Orthorhombic Cs2Pb2I5Br from first principles

Cs2Pb2I5Br was built from Cs2Pb2Cl5Br (Amm2; itself a constructed crystal) by replacing Cl by I.

How was it computed?
We optimised the atoms and lattice with plane-wave r2SCAN in our DFT code, keeping the symmetry. We then ran the hybrid HSE06 (our DFT code) on the result. For comparison we relaxed it with PBEsol (our DFT code).

Computing times, on virtual CPUs of a shared AMD EPYC server
Method | k-points | One run
r2SCAN (our DFT code) | 5×3×3 | 97 s on 1 CPU
PBEsol (our DFT code) | 5×3×3 | 44 s on 1 CPU
r2SCAN+SOC (our DFT code) | 5×3×3 | 57 s on 4 CPUs
B3LYP (VASP) | 3×2×2 | not given
HSE06 (our DFT code) | 3×2×2 | 66 s on 2 CPUs
One run is the wall time to compute the 10-atom cell from scratch, at fixed geometry with those k-points, plus any analysis of its bands, orbitals and charges, which differs between methods.

An atom moved by 1.0 Å as the cell relaxed, so its bonds may not be those that it was built with. Spin-orbit coupling is left out of the properties listed below, though the crystal holds I and Pb. The formation energy's elemental references include the Br2 molecule and the I2 molecule.

Where are the atoms?
data_Cs2Pb2I5Br
_symmetry_space_group_name_H-M 'Amm2'
_symmetry_Int_Tables_number 38
_cell_length_a 6.415
_cell_length_b 11.961
_cell_length_c 12.427
_cell_angle_alpha 90
_cell_angle_beta 90
_cell_angle_gamma 90
loop_
_atom_site_label
_atom_site_fract_x
_atom_site_fract_y
_atom_site_fract_z
I1 0.5 0 0.6747
I2 0 0.235 0.2272
I3 0.5 0.3127 0.4804
Br1 0.5 0 0.3111
Cs1 0 0 0.9376
Cs2 0 0 0.474
Pb1 0.5 0.2368 0.233

What does the calculation predict?
Property | r2SCAN | HSE06 | PBEsol
Band gap (eV) | 1.92 | 2.11 | 1.45
Formation energy (eV/atom) | −1.380 | n/a | −1.230
Volume per atom (Å³) | 47.68 | n/a | 45.42
Harmonic-mean electron mass (m_e) | 0.203 | n/a | 0.173
Harmonic-mean hole mass (m_e) | 0.23 | n/a | 0.20
Mean electronic permittivity | 4.81 | n/a | 5.66

In r2SCAN the gap is direct; the valence edge is mainly I p and Pb s; the conduction edge is mainly Pb p. r2SCAN+SOC in our DFT code disagrees on the band gap, giving 0.88 eV.

What is known of its stability?
At 0 K, r2SCAN finds a vibration that is very soft or unstable.